Relaxed surfaces of Ba7Ru8O24 (Pm-3m)

Miller indices refer to the conventional cell with roughly a = 8.0 Å. A slab's termination, or an adsorbate's site, needn't be the most stable one. Unless it was free, the lattice is the bulk crystal's, which may come from another functional.

A (111) slab (21 Ba, 72 O and 24 Ru atoms, net moment 49.9 μB), relaxed in r2SCAN with the first 43 atoms held:
117
Lattice="11.2908 0 0 5.6454 9.7781 0 0 0 29.5498" pbc="T T F"
Ru 2.775 1.602 12.431
Ru 8.516 1.602 12.431
Ru 5.645 6.574 12.431
Ru 11.291 6.519 12.509
O 1.434 0.828 13.64
O 4.232 0.811 13.603
O 7.059 0.811 13.603
O 9.857 0.828 13.64
O 2.818 3.259 13.603
Ba 5.645 3.259 13.603
O 8.473 3.259 13.603
Ba 11.291 3.259 13.603
O 4.232 5.708 13.603
O 7.059 5.708 13.603
O 9.857 5.691 13.566
O 12.725 5.691 13.566
O 5.645 8.122 13.64
Ba 8.468 8.148 13.603
Ba 14.113 8.148 13.603
O 11.291 8.174 13.566
Ru 0 0 14.696
Ru 8.516 4.917 14.775
Ru 14.065 4.917 14.775
Ru 11.291 9.723 14.775
Ba 2.823 1.63 15.908
O 5.645 1.627 15.911
Ba 8.468 1.63 15.908
O 11.291 1.632 15.904
O 9.857 4.035 15.908
O 12.725 4.035 15.908
O 4.232 4.075 15.911
O 7.059 4.075 15.911
Ba 5.645 6.519 15.908
O 8.423 6.519 15.908
O 14.159 6.519 15.908
O 7.059 8.962 15.904
O 9.857 9.002 15.908
O 12.725 9.002 15.908
O 15.523 8.962 15.904
Ru 11.291 3.315 17.04
Ru 8.516 8.121 17.04
Ru 14.065 8.121 17.04
Ru 5.645 3.259 17.119
Ba 8.285 1.684 8.806
Ba 5.601 6.333 8.806
Ba 11.116 6.418 8.919
O 15.388 8.885 8.889
Ba 2.774 1.602 8.954
O 5.57 1.656 9.047
O 12.525 3.82 9.025
O 4.22 3.996 9.047
O 6.935 4.004 9.024
O 9.571 8.937 9.025
O 9.863 3.883 9.093
O 14.007 6.525 9.056
O 8.294 6.6 9.093
O 12.655 8.868 9.056
O 11.053 1.407 9.367
O 6.746 8.869 9.367
Ru 5.583 3.224 9.985
Ru 13.983 8.073 9.989
Ru 11.207 3.168 10.111
Ru 8.347 8.122 10.111
Ru 16.452 9.498 10.312
O 8.848 0.125 11.099
O 4.532 7.6 11.099
Ba 14.074 4.826 11.188
Ba 8.415 4.859 11.209
O 11.317 4.951 11.242
O 9.946 7.325 11.242
Ba 11.216 9.776 11.188
O 2.822 0.04 11.339
O 7.125 2.336 11.268
O 1.446 2.424 11.339
O 4.183 2.415 11.337
O 5.586 5.002 11.268
O 12.782 7.379 11.399
O 9.864 2.539 11.484
O 7.131 7.273 11.484
Ba 8.509 4.913 18.037
Ba 14.073 4.911 18.036
Ba 11.29 9.732 18.036
Ba 0 0 18.2
O 4.25 2.454 18.236
O 7.039 2.454 18.238
O 9.875 2.493 18.221
O 12.703 2.493 18.222
O 5.645 4.869 18.238
O 7.097 7.306 18.221
O 15.484 7.307 18.223
O 8.51 9.755 18.222
O 14.07 9.756 18.223
O 11.29 4.801 18.377
O 9.803 7.377 18.377
O 12.776 7.377 18.375
Ru 2.833 1.636 19.413
Ru 8.457 1.636 19.413
Ru 5.646 6.506 19.413
Ru 11.292 6.519 19.414
O 1.475 0.852 20.392
O 9.816 0.852 20.391
O 5.646 8.075 20.391
Ba 11.29 2.987 20.547
Ba 8.232 8.284 20.547
Ba 14.35 8.285 20.547
O 9.934 5.735 20.733
O 12.649 5.735 20.731
O 11.291 8.087 20.731
O 4.057 0.852 20.813
O 7.234 0.853 20.814
O 2.767 3.087 20.813
O 8.525 3.087 20.813
O 4.356 5.838 20.814
O 6.936 5.839 20.813
Ru 5.646 0.086 21.094
Ru 2.897 4.847 21.094
Ru 8.395 4.847 21.095

A (100) slab (14 Ba, 48 O and 16 Ru atoms, net moment 43.2 μB), relaxed in r2SCAN with the first 39 atoms held:
78
Lattice="7.9838 0 0 0 7.9838 0 0 0 29.8056" pbc="T T F"
Ba 0 0 11.892
Ba 3.992 0 11.892
O 1.993 1.993 11.892
O 5.991 1.993 11.892
Ba 0 3.992 11.892
Ba 3.992 3.992 11.892
O 1.993 5.991 11.892
O 5.991 5.991 11.892
O 2.028 0 13.856
O 5.956 0 13.856
O 0 2.028 13.856
Ru 1.962 1.962 13.922
O 3.992 1.993 13.891
Ru 6.022 1.962 13.922
O 1.993 3.992 13.891
O 5.991 3.992 13.891
O 0 5.956 13.856
Ru 1.962 6.022 13.922
O 3.992 5.991 13.891
Ru 6.022 6.022 13.922
Ba 3.992 0 15.884
O 2.028 2.028 15.884
O 5.956 2.028 15.884
Ba 0 3.992 15.884
Ba 3.992 3.992 15.884
O 2.028 5.956 15.884
O 5.956 5.956 15.884
Ru 1.962 1.962 17.846
Ru 6.022 1.962 17.846
Ru 1.962 6.022 17.846
Ru 6.022 6.022 17.846
O 2.028 0 17.912
O 5.956 0 17.912
O 0 2.028 17.912
O 3.992 1.993 17.877
O 1.993 3.992 17.877
O 5.991 3.992 17.877
O 0 5.956 17.912
O 3.992 5.991 17.877
Ba 3.992 0 7.946
O 2.075 2.075 7.947
O 5.909 2.075 7.947
Ba 0 3.992 7.946
O 2.075 5.909 7.947
O 5.909 5.909 7.947
Ba 3.992 3.992 8.003
Ru 1.969 1.969 9.822
Ru 6.015 1.969 9.822
Ru 1.969 6.015 9.822
Ru 6.015 6.015 9.822
O 2.059 0 9.885
O 5.925 0 9.885
O 3.992 1.996 9.876
O 0 2.059 9.885
O 1.996 3.992 9.876
O 5.988 3.992 9.876
O 0 5.925 9.885
O 3.992 5.988 9.876
O 1.989 1.989 19.792
O 5.995 1.989 19.792
O 1.989 5.995 19.792
O 5.995 5.995 19.792
Ba 0 0 19.975
Ba 3.992 0 19.994
Ba 0 3.992 19.994
Ba 3.992 3.992 19.953
O 1.995 0 21.974
O 5.988 0 21.974
O 0 1.995 21.974
Ru 1.996 1.996 21.989
O 3.992 1.998 21.965
Ru 5.987 1.996 21.989
O 1.998 3.992 21.965
O 5.986 3.992 21.965
O 0 5.988 21.974
Ru 1.996 5.987 21.989
O 3.992 5.986 21.965
Ru 5.987 5.987 21.989

A (211) slab (28 Ba, 96 O and 32 Ru atoms, net moment 63.4 μB), relaxed in r2SCAN with the first 90 atoms held:
156
Lattice="11.2908 0 0 0 13.8283 0 0 0 31.9858" pbc="T T F"
Ba 2.823 0 12.734
O 5.645 0.004 12.731
Ba 8.468 0 12.734
Ba 2.823 6.914 12.734
Ba 8.468 6.914 12.734
O 5.645 6.951 12.707
Ru 2.775 10.352 12.706
Ru 8.516 10.352 12.706
O 0 13.825 12.736
Ru 2.871 3.477 12.761
Ru 8.42 3.477 12.761
O 0 6.877 12.76
O 4.211 2.268 13.535
O 7.079 2.268 13.535
O 4.232 9.215 13.547
O 7.059 9.215 13.547
O 1.414 2.305 13.552
O 9.877 2.305 13.552
O 1.434 9.219 13.587
O 9.857 9.219 13.587
Ru 0 8.086 14.308
Ru 0 1.133 14.419
Ru 5.645 1.211 14.363
Ba 0 4.609 14.363
O 2.778 4.609 14.363
O 8.513 4.609 14.363
Ru 5.645 8.008 14.363
Ba 0 11.524 14.363
O 2.818 11.524 14.363
Ba 5.645 11.524 14.363
O 8.473 11.524 14.363
O 1.434 0 15.139
O 9.857 0 15.139
O 4.232 0.004 15.179
O 7.059 0.004 15.179
O 1.414 6.914 15.174
O 9.877 6.914 15.174
O 4.211 6.951 15.191
O 7.079 6.951 15.191
O 0 2.342 15.967
Ba 2.823 2.305 15.993
O 5.645 2.268 16.019
Ba 8.468 2.305 15.993
Ru 2.871 5.742 15.965
Ru 8.42 5.742 15.965
O 0 9.222 15.99
Ba 2.823 9.219 15.993
O 5.645 9.215 15.995
Ba 8.468 9.219 15.993
Ru 2.775 12.696 16.021
Ru 8.516 12.696 16.021
O 1.414 4.606 16.806
O 4.211 4.609 16.847
O 7.079 4.609 16.847
O 9.877 4.606 16.806
O 1.434 11.487 16.795
O 4.232 11.524 16.812
O 7.059 11.524 16.812
O 9.857 11.487 16.795
O 2.868 0 17.623
Ba 5.645 0 17.623
O 8.423 0 17.623
Ru 0 3.398 17.623
Ru 5.645 3.477 17.567
Ba 0 6.914 17.623
O 2.827 6.914 17.623
Ba 5.645 6.914 17.623
O 8.464 6.914 17.623
Ru 0 10.43 17.623
Ru 5.645 10.352 17.678
O 4.232 2.305 18.434
O 7.059 2.305 18.434
O 1.414 9.222 18.439
O 4.211 9.219 18.398
O 7.079 9.219 18.398
O 9.877 9.222 18.439
O 1.434 2.342 18.45
O 9.857 2.342 18.45
Ru 2.775 1.133 19.225
Ru 8.516 1.133 19.225
O 5.645 4.613 19.25
O 5.645 11.56 19.226
O 0 4.606 19.255
Ba 2.823 4.609 19.252
Ba 8.468 4.609 19.252
Ru 2.871 8.086 19.28
Ru 8.42 8.086 19.28
O 0 11.487 19.278
Ba 2.823 11.524 19.252
Ba 8.468 11.524 19.252
O 1.587 8.962 8.466
O 9.704 8.962 8.466
Ru 0 9.713 8.65
O 4.059 9.139 8.966
O 7.232 9.139 8.966
O 0 11.365 9.413
Ba 2.746 11.428 9.569
Ba 8.545 11.428 9.569
Ru 2.864 7.953 9.662
Ru 8.427 7.953 9.662
O 1.413 6.71 10.189
O 9.878 6.71 10.189
O 4.251 6.774 10.321
O 7.04 6.774 10.321
O 1.384 13.628 10.317
O 9.907 13.628 10.317
Ru 0 5.816 11.049
Ba 0 2.252 11.079
O 2.503 9.13 11.14
O 8.788 9.13 11.14
Ba 5.645 9.229 11.085
Ru 0 12.688 11.109
O 2.879 2.329 11.29
Ba 5.645 2.293 11.251
O 8.412 2.329 11.29
Ru 5.645 5.779 11.279
O 4.065 11.349 11.76
O 7.225 11.349 11.76
O 4.281 4.527 11.85
O 7.009 4.527 11.85
O 1.37 4.561 11.933
O 9.921 4.561 11.933
O 1.418 11.504 11.951
O 9.873 11.504 11.951
O 1.572 7.047 20.035
O 9.719 7.047 20.035
O 1.46 0.039 20.072
O 4.2 0.011 20.057
O 7.091 0.011 20.057
O 9.831 0.039 20.072
O 4.284 7.055 20.09
O 7.007 7.055 20.09
Ba 0 2.282 20.747
O 2.82 2.232 20.834
O 8.471 2.232 20.834
Ba 5.645 2.312 20.755
Ba 0 9.191 20.904
O 2.755 9.222 20.911
O 8.536 9.222 20.911
Ru 5.645 12.673 20.936
Ru 5.645 8.005 21.034
Ru 0 12.672 20.964
O 1.375 11.655 21.664
O 9.916 11.655 21.664
O 4.234 11.584 21.767
O 7.057 11.584 21.767
Ru 3.857 9.847 22.212
Ru 7.434 9.847 22.212
O 5.645 0.029 22.379
O 0 0.135 22.37
Ba 2.75 13.758 22.417
Ba 8.541 13.758 22.417
O 5.645 7.107 22.696
Ru 5.645 8.68 23.592
O 3.94 9.336 24.003
O 7.351 9.336 24.003

A (210) slab (21 Ba, 72 O and 24 Ru atoms, net moment 45.3 μB), relaxed in r2SCAN with the first 39 atoms held:
117
Lattice="7.9838 0 0 0 17.8523 0 0 0 25.6644" pbc="T T F"
O 1.993 3.573 11.512
O 5.991 3.573 11.512
O 0 8.048 11.47
O 3.992 8.032 11.517
O 2.028 12.468 11.528
O 5.956 12.468 11.528
Ru 1.962 16.914 11.498
Ru 6.022 16.914 11.498
O 0 17.003 11.528
O 3.992 16.955 11.512
Ru 1.962 8.018 11.559
Ru 6.022 8.018 11.559
Ba 0 1.785 12.406
Ba 3.992 1.785 12.406
O 2.028 6.234 12.377
O 5.956 6.234 12.377
Ba 0 10.711 12.406
Ba 3.992 10.711 12.406
O 2.028 15.189 12.434
O 5.956 15.189 12.434
O 0 4.42 13.284
Ru 1.962 4.509 13.314
O 3.992 4.467 13.3
Ru 6.022 4.509 13.314
O 2.028 8.955 13.284
O 5.956 8.955 13.284
O 0 13.375 13.341
Ru 1.962 13.404 13.253
O 3.992 13.391 13.294
Ru 6.022 13.404 13.253
O 1.993 17.849 13.3
O 5.991 17.849 13.3
O 1.993 2.679 14.194
O 5.991 2.679 14.194
Ba 3.992 7.141 14.191
O 1.993 11.603 14.188
O 5.991 11.603 14.188
Ba 0 16.067 14.191
Ba 3.992 16.067 14.191
O 1.992 1.537 8.073
O 5.992 1.537 8.073
O 0 6.126 8.128
O 3.992 6.158 8.135
O 2.006 10.433 8.065
O 5.977 10.433 8.065
O 0 15.089 8.201
O 3.992 15.063 8.236
Ru 1.995 5.936 8.307
Ru 5.989 5.936 8.307
O 2.02 4.136 8.443
O 5.964 4.136 8.443
O 1.957 12.991 8.437
O 6.027 12.991 8.437
Ru 1.931 14.802 8.465
Ru 6.053 14.802 8.465
Ba 0 8.943 8.692
Ba 0 17.817 8.746
Ba 3.992 17.808 8.725
Ba 3.992 8.953 8.786
Ru 1.965 11.499 9.548
Ru 6.019 11.499 9.548
Ru 1.993 2.535 9.577
Ru 5.991 2.535 9.577
O 1.981 7.291 9.607
O 6.002 7.291 9.607
O 1.999 16.269 9.649
O 5.985 16.269 9.649
O 0 2.626 9.772
O 3.992 2.588 9.785
O 0 11.404 9.782
O 3.992 11.54 9.789
O 1.985 0.893 10.687
O 5.999 0.893 10.687
Ba 3.992 5.227 10.717
O 2.012 9.779 10.66
O 5.972 9.779 10.66
Ba 0 5.277 10.756
Ba 3.992 14.139 10.766
O 0 0.916 15.067
Ru 1.971 0.9 15.135
O 3.992 0.884 15.082
Ru 6.012 0.9 15.135
O 2.078 5.394 15.082
O 5.906 5.394 15.082
Ru 1.97 9.813 15.078
O 3.992 9.812 15.146
Ru 6.013 9.813 15.078
O 0 9.872 15.131
O 2.06 14.314 15.103
O 5.923 14.314 15.103
O 2.081 17.009 16.025
O 5.903 17.009 16.025
Ba 3.992 3.556 16.101
O 2.033 8.105 16.119
O 5.951 8.105 16.119
Ba 3.992 12.488 16.132
Ba 0 12.472 16.164
Ba 0 3.387 16.355
O 2.095 1.75 16.802
O 5.889 1.75 16.802
Ru 1.959 6.141 16.792
Ru 6.025 6.141 16.792
O 1.99 10.626 16.849
O 5.993 10.626 16.849
Ru 1.965 15.106 16.825
Ru 6.019 15.106 16.825
O 0 15.283 16.836
O 0 6.37 17.041
O 3.992 6.415 16.972
O 3.992 15.346 17.048
Ba 0 8.941 17.528
Ba 3.992 0.082 17.638
Ba 3.992 8.997 17.601
O 2.005 4.68 17.812
O 5.979 4.68 17.812
O 1.967 13.603 17.795
O 6.017 13.603 17.795
